Relaxed surfaces of CsScO4C (P-62m)

Miller indices refer to the conventional cell with roughly a = 9.2 Å, c = 4.0 Å. A slab's termination, or an adsorbate's site, needn't be the most stable one. Unless it was free, the lattice is the bulk crystal's, which may come from another functional.

A (11-20) slab (9 C, 9 Cs, 36 O and 9 Sc atoms), relaxed in r2SCAN+rVV10 with the first 21 atoms held:
63
Lattice="3.9749 0 0 0 16.3363 0 0 0 29.6743" pbc="T T F"
Sc 0 8.168 12.916
O 1.987 8.168 12.906
Sc 0 2.307 13.635
O 1.987 2.299 13.64
Sc 0 14.029 13.635
O 1.987 14.037 13.64
O 0 0 13.684
O 0 6.461 14.183
O 0 9.876 14.183
O 0 4.259 14.48
O 0 12.077 14.48
C 0 0 14.967
C 0 5.445 14.967
C 0 10.891 14.967
O 0 1.111 15.609
O 0 15.225 15.609
Cs 1.987 8.168 16.081
O 0 5.617 16.238
O 0 10.72 16.238
Cs 1.987 3.12 16.768
Cs 1.987 13.217 16.768
O 1.987 0 7.918
Sc 0 0 8.305
O 1.987 5.808 8.663
O 1.987 10.528 8.663
Sc 0 5.831 8.947
O 0 8.168 8.938
Sc 0 10.505 8.947
O 0 1.68 9.505
O 0 14.656 9.505
O 0 3.902 9.797
O 0 12.434 9.797
C 0 8.168 10.201
C 0 2.715 10.264
C 0 13.621 10.264
O 0 7.05 10.859
O 0 9.286 10.859
Cs 1.987 0 11.401
O 0 2.542 11.543
O 0 13.794 11.543
Cs 1.987 5.014 12.059
Cs 1.987 11.323 12.059
Sc 0 0 17.624
O 1.987 0 17.664
O 1.987 5.833 18.397
Sc 0 5.903 18.351
O 0 8.168 18.419
Sc 0 10.434 18.351
O 1.987 10.503 18.397
O 0 1.7 18.892
O 0 14.637 18.892
O 0 3.907 19.18
O 0 12.43 19.18
C 0 2.716 19.695
C 0 8.168 19.734
C 0 13.621 19.695
O 0 7.037 20.324
O 0 9.299 20.324
Cs 1.987 0 20.721
O 0 2.552 20.955
O 0 13.784 20.955
Cs 1.987 4.963 21.269
Cs 1.987 11.373 21.269

A (10-10) slab (6 C, 6 Cs, 24 O and 6 Sc atoms), relaxed in r2SCAN+rVV10:
42
Lattice="3.9749 0 0 0 9.4318 0 0 0 32.3663" pbc="T T F"
O 0 0.415 8.359
Cs 1.987 2.628 8.936
O 1.987 5.777 9.369
C 0 9.393 9.511
Sc 0 6.119 9.748
O 0 8.117 9.791
O 0 0.76 10.557
O 0 4.06 10.936
C 0 4.74 12.02
O 0 6.032 11.958
Sc 0 2.079 12.134
O 1.987 2.14 12.202
Cs 1.987 8.408 12.181
O 0 4.163 13.162
O 0 0.836 13.883
O 1.987 6.117 14.307
Sc 0 6.093 14.365
O 0 8.203 14.705
C 0 0.04 14.884
Cs 1.987 2.958 15.208
O 0 0.515 16.08
O 0 5.231 16.286
Cs 1.987 7.674 17.158
C 0 4.756 17.482
O 0 3.487 17.661
Sc 0 1.377 18.001
O 1.987 1.401 18.059
O 0 5.552 18.483
O 0 8.879 19.204
Cs 1.987 3.692 20.186
Sc 0 6.795 20.232
O 1.987 6.856 20.164
C 0 0.024 20.346
O 0 1.317 20.409
O 0 8.776 21.43
O 0 5.476 21.81
Sc 0 1.403 22.618
O 0 3.401 22.575
C 0 4.677 22.855
O 1.987 1.061 22.997
Cs 1.987 7.344 23.43
O 0 5.131 24.007
